Relaxed structures from a DFT study of the gas-phase ligand exchange Ir(CH2CHCH2)(CO)3 + AlH3 → IrH(CO)3 + AlH2(CH2CHCH2)

They can include metastable forms and fragments. Learned potentials proposed many of the starting structures.

An intermediate (1 Al, 6 C, 8 H, 1 Ir and 3 O atoms, singlet), relaxed in ωB97X-D3(BJ):
19
pbc="F F F"
Ir -0.14 0.947 0.491
C -1.5 -0.729 0.176
H -2.552 -0.428 0.169
H -1.276 -1.557 0.857
C -0.72 -0.592 -1.013
H -1.215 -0.088 -1.853
C 0.384 -1.567 -1.366
H 0.875 -1.245 -2.298
H -0.044 -2.567 -1.549
C -0.499 1.471 2.35
O -0.702 1.742 3.435
C -1.397 2.162 -0.348
O -2.154 2.841 -0.855
C 1.447 1.861 -0.186
O 2.362 2.41 -0.577
Al 1.67 -1.415 0.121
H 0.83 -0.149 1.255
H 3.054 -0.684 -0.174
H 1.577 -2.415 1.364

The reactants' complex (1 Al, 6 C, 8 H, 1 Ir and 3 O atoms, singlet), relaxed in ωB97X-D3(BJ):
19
pbc="F F F"
Ir 0.081 0.229 0.703
C -1.291 -1.4 0.151
H -2.256 -1.121 -0.283
H -1.337 -2.129 0.964
C -0.152 -1.388 -0.711
H -0.24 -1.117 -1.766
C 1.125 -1.539 -0.087
H 2.011 -1.37 -0.705
H 1.245 -2.279 0.709
C 0.229 -0.412 2.593
O 0.315 -0.756 3.671
C -1.289 1.583 0.836
O -2.127 2.345 0.93
C 1.598 1.414 0.555
O 2.522 2.072 0.479
Al -0.095 1.377 -1.797
H -1.543 0.859 -2.256
H 1.17 0.694 -2.512
H 0.031 2.94 -1.472
